Relaxed structures: ZnTa2O6

In ZnTa2O6, one O atom in 24 (site 1 of 2) was replaced by C, Si or Ge. All runs used one cell of 36 atoms, in which the atoms and the lattice relaxed.

ZnTa2O6 (P42/mnm), relaxed in r2SCAN+D3(BJ):
{"group": "P4_2/mnm", "cell": {"a": 4.726, "c": 9.175}, "sites": [["O", "4f", 0.1896, 0.8104, 0.5], ["O", "8j", 0.2041, 0.7959, 0.1767], ["Ta", "4e", 0, 0, 0.3321], ["Zn", "2a", 0, 0, 0]]}

C substituting for O (site 1 of 2) in ZnTa2O6 (P42/mnm), 1 in 24, spin-polarized, relaxed in HSE06:
{"group": "Imm2", "cell": {"a": 6.715, "b": 18.473, "c": 6.744}, "sites": [["C", "2a", 0, 0, 0.2844], ["O", "2a", 0, 0, 0.6937], ["O", "2b", 0, 0.5, 0.313], ["O", "2b", 0, 0.5, 0.6837], ["O", "4d", 0, 0.1603, 0.2985], ["O", "4d", 0, 0.1633, 0.7068], ["O", "4d", 0, 0.3386, 0.293], ["O", "4d", 0, 0.3403, 0.7063], ["O", "8e", 0.1872, 0.2514, 0.0011], ["O", "8e", 0.2057, 0.4118, 0.0018], ["O", "8e", 0.2081, 0.0938, 0.9923], ["Ta", "4d", 0, 0.0861, 0.5153], ["Ta", "4d", 0, 0.1669, 0.0095], ["Ta", "4d", 0, 0.3343, 0.9998], ["Ta", "4d", 0, 0.4157, 0.4975], ["Zn", "2a", 0, 0, 0.9916], ["Zn", "2b", 0, 0.5, 0.9968], ["Zn", "4d", 0, 0.2514, 0.5013]]}

C substituting for O (site 1 of 2) in ZnTa2O6 (P42/mnm), 1 in 24, spin-polarized, relaxed in PBEsol:
{"group": "Imm2", "cell": {"a": 6.712, "b": 18.393, "c": 6.731}, "sites": [["C", "2a", 0, 0, 0.2864], ["O", "2a", 0, 0, 0.6984], ["O", "2b", 0, 0.5, 0.3101], ["O", "2b", 0, 0.5, 0.686], ["O", "4d", 0, 0.161, 0.299], ["O", "4d", 0, 0.1639, 0.7071], ["O", "4d", 0, 0.3382, 0.2929], ["O", "4d", 0, 0.3394, 0.7052], ["O", "8e", 0.1896, 0.2514, 0.0008], ["O", "8e", 0.2053, 0.4126, 0.001], ["O", "8e", 0.2076, 0.0929, 0.9933], ["Ta", "4d", 0, 0.0854, 0.5142], ["Ta", "4d", 0, 0.167, 0.0086], ["Ta", "4d", 0, 0.3343, 0.9988], ["Ta", "4d", 0, 0.4158, 0.4971], ["Zn", "2a", 0, 0, 0.9951], ["Zn", "2b", 0, 0.5, 0.9968], ["Zn", "4d", 0, 0.2511, 0.5005]]}

C substituting for O (site 1 of 2) in ZnTa2O6 (P42/mnm), 1 in 24, spin-polarized, relaxed in r2SCAN:
{"group": "Imm2", "cell": {"a": 6.708, "b": 18.469, "c": 6.734}, "sites": [["C", "2a", 0, 0, 0.7145], ["O", "2a", 0, 0, 0.3028], ["O", "2b", 0, 0.5, 0.3147], ["O", "2b", 0, 0.5, 0.6892], ["O", "4d", 0, 0.1609, 0.701], ["O", "4d", 0, 0.1639, 0.2934], ["O", "4d", 0, 0.3381, 0.7068], ["O", "4d", 0, 0.3397, 0.2947], ["O", "8e", 0.1891, 0.2514, 0.9992], ["O", "8e", 0.2051, 0.4124, 0.9985], ["O", "8e", 0.2074, 0.0931, 0.0076], ["Ta", "4d", 0, 0.0857, 0.4847], ["Ta", "4d", 0, 0.167, 0.9907], ["Ta", "4d", 0, 0.3342, 0.0008], ["Ta", "4d", 0, 0.4158, 0.5029], ["Zn", "2a", 0, 0, 0.006], ["Zn", "2b", 0, 0.5, 0.0032], ["Zn", "4d", 0, 0.2512, 0.499]]}

C substituting for O (site 1 of 2) in ZnTa2O6 (P42/mnm), 1 in 24, spin-polarized, relaxed in r2SCAN+D3(BJ):
{"group": "Imm2", "cell": {"a": 6.689, "b": 18.435, "c": 6.716}, "sites": [["C", "2a", 0, 0, 0.7141], ["O", "2a", 0, 0, 0.3021], ["O", "2b", 0, 0.5, 0.3142], ["O", "2b", 0, 0.5, 0.6899], ["O", "4d", 0, 0.161, 0.7008], ["O", "4d", 0, 0.1641, 0.2934], ["O", "4d", 0, 0.3379, 0.7066], ["O", "4d", 0, 0.3395, 0.2949], ["O", "8e", 0.1897, 0.2514, 0.9992], ["O", "8e", 0.2049, 0.4126, 0.9986], ["O", "8e", 0.2071, 0.0928, 0.0078], ["Ta", "4d", 0, 0.0857, 0.4846], ["Ta", "4d", 0, 0.167, 0.9909], ["Ta", "4d", 0, 0.3342, 0.0008], ["Ta", "4d", 0, 0.4159, 0.503], ["Zn", "2a", 0, 0, 0.0058], ["Zn", "2b", 0, 0.5, 0.0033], ["Zn", "4d", 0, 0.2512, 0.4993]]}

Ge substituting for O (site 1 of 2) in ZnTa2O6 (P42/mnm), 1 in 24, relaxed in HSE06:
36
Lattice="-4.7852 4.7814 -0.0003 -4.7681 -4.7644 -0.0006 4.7775 -0.0082 9.4295" pbc="T T T"
Zn -4.527 3.653 0
O -3.8 -0.881 1.619
Ta -2.259 2.35 1.635
Ta -2.404 -2.169 1.714
O -5.784 1.079 1.663
O -1.007 0.957 1.819
O -3.781 3.668 1.987
O -6.131 -1.357 2.966
O -3.331 1.39 3.023
Ta -4.834 0.161 3.122
O -3.371 -3.279 3.16
O -1.43 -1.371 3.211
Ta 0.098 0.025 3.214
O -3.898 -0.818 4.632
O -5.673 0.951 4.646
Zn -2.433 2.441 4.672
Zn -2.423 -2.331 4.755
O 0.878 -0.826 4.794
O -0.897 0.942 4.78
Ta -4.679 0.035 6.212
O -1.438 3.402 6.215
Ta -0.06 0.154 6.303
O -3.38 1.495 6.267
O 1.444 1.383 6.403
O -1.355 -1.365 6.46
O -3.772 -1.104 7.438
O -1.001 -3.816 7.605
Ta -2.413 2.607 7.713
Ta -2.253 -2.423 7.791
O 0.978 -0.888 7.807
O -1.01 1.07 7.764
O 3.167 -1.591 9.428
O -1.449 -1.523 9.427
Zn -0.049 0.112 9.427
Ge -3.709 1.052 9.428
O 1.38 1.729 9.428

Ge substituting for O (site 1 of 2) in ZnTa2O6 (P42/mnm), 1 in 24, relaxed in PBEsol:
36
Lattice="-4.7632 4.7703 -0.0008 -4.7539 -4.7611 -0.0012 4.7605 -0.0042 9.3977" pbc="T T T"
Ge -3.746 -3.72 -0.001
O -3.403 1.723 -0.002
Zn -4.499 3.628 -0.002
O -3.795 -0.887 1.597
O -5.777 1.064 1.643
Ta -2.252 2.353 1.622
Ta -2.377 -2.181 1.704
O -0.972 0.959 1.768
O -3.757 3.672 1.982
O -6.11 -1.369 2.975
O -3.307 1.376 3.006
Ta -4.801 0.134 3.112
O -3.357 -3.27 3.165
O -1.443 -1.349 3.206
Ta 0.087 0.046 3.207
O -3.876 -0.837 4.61
O -5.659 0.963 4.625
Zn -2.415 2.439 4.646
Zn -2.41 -2.327 4.747
O 0.882 -0.841 4.784
O -0.902 0.958 4.768
Ta -4.672 0.052 6.186
O -3.362 1.496 6.228
O -1.447 3.415 6.188
Ta -0.044 0.131 6.281
O -1.35 -1.374 6.418
O 1.45 1.374 6.387
O -3.752 -1.093 7.411
O -0.971 -3.809 7.623
Ta -2.382 2.586 7.689
Ta -2.248 -2.413 7.77
O 0.965 -0.889 7.796
O -1.021 1.059 7.751
O 3.161 -1.581 9.396
O -1.445 -1.502 9.394
Zn -0.037 0.103 9.396

Ge substituting for O (site 1 of 2) in ZnTa2O6 (P42/mnm), 1 in 24, relaxed in r2SCAN:
36
Lattice="-4.7745 4.7745 0 -4.7583 -4.7585 0.0002 4.7661 -0.0082 9.433" pbc="T T T"
Zn -4.504 3.672 -0.001
O -3.792 -0.871 1.611
Ta -2.256 2.341 1.632
Ta -2.387 -2.157 1.709
O -5.774 1.076 1.653
O -1.003 0.943 1.804
O -3.783 3.659 1.978
O -6.122 -1.361 2.974
O -3.32 1.389 3.038
Ta -4.827 0.158 3.125
O -3.365 -3.276 3.162
O -1.438 -1.368 3.228
Ta 0.098 0.025 3.221
O -3.885 -0.831 4.632
O -5.673 0.958 4.647
Zn -2.429 2.432 4.674
Zn -2.421 -2.334 4.758
O 0.881 -0.84 4.799
O -0.906 0.949 4.784
Ta -4.669 0.033 6.21
O -1.447 3.398 6.202
Ta -0.061 0.149 6.306
O -3.373 1.491 6.269
O 1.446 1.38 6.392
O -1.356 -1.37 6.456
O -3.775 -1.108 7.452
O -0.996 -3.824 7.626
Ta -2.395 2.609 7.722
Ta -2.249 -2.426 7.799
O 0.974 -0.879 7.82
O -1.008 1.068 7.778
O 3.178 -1.569 9.432
O -1.439 -1.513 9.432
Zn -0.047 0.107 9.432
Ge -3.707 1.067 9.432
O 1.37 1.715 9.432

Ge substituting for O (site 1 of 2) in ZnTa2O6 (P42/mnm), 1 in 24, relaxed in r2SCAN+D3(BJ):
36
Lattice="-4.7588 4.7574 0 -4.7442 -4.743 -0.0003 4.7518 -0.0069 9.4149" pbc="T T T"
O -6.185 -1.496 -0.001
O -1.584 -1.546 -0.001
O -3.786 -0.866 1.604
O -5.758 1.073 1.646
Ta -2.249 2.331 1.626
Ta -2.377 -2.146 1.705
O -0.998 0.932 1.788
O -3.772 3.643 1.975
O -6.103 -1.362 2.973
O -3.306 1.38 3.035
Ta -4.813 0.155 3.12
O -3.357 -3.263 3.157
O -1.436 -1.362 3.228
Ta 0.096 0.028 3.216
O -3.871 -0.832 4.622
O -5.658 0.957 4.638
Zn -2.423 2.422 4.658
Zn -2.415 -2.327 4.752
O 0.88 -0.84 4.791
O -0.906 0.95 4.773
Ta -4.655 0.035 6.196
O -1.441 3.391 6.186
Ta -0.06 0.147 6.293
O -3.363 1.488 6.255
O -1.35 -1.368 6.44
O 1.448 1.374 6.376
O -3.763 -1.107 7.438
O -0.988 -3.817 7.625
Ta -2.383 2.603 7.707
Ta -2.241 -2.42 7.786
O 0.967 -0.872 7.808
O -1.005 1.067 7.766
Zn -0.046 0.108 9.414
Ge -3.692 1.064 9.412
O 1.364 1.704 9.413
Zn 0.265 3.651 9.413
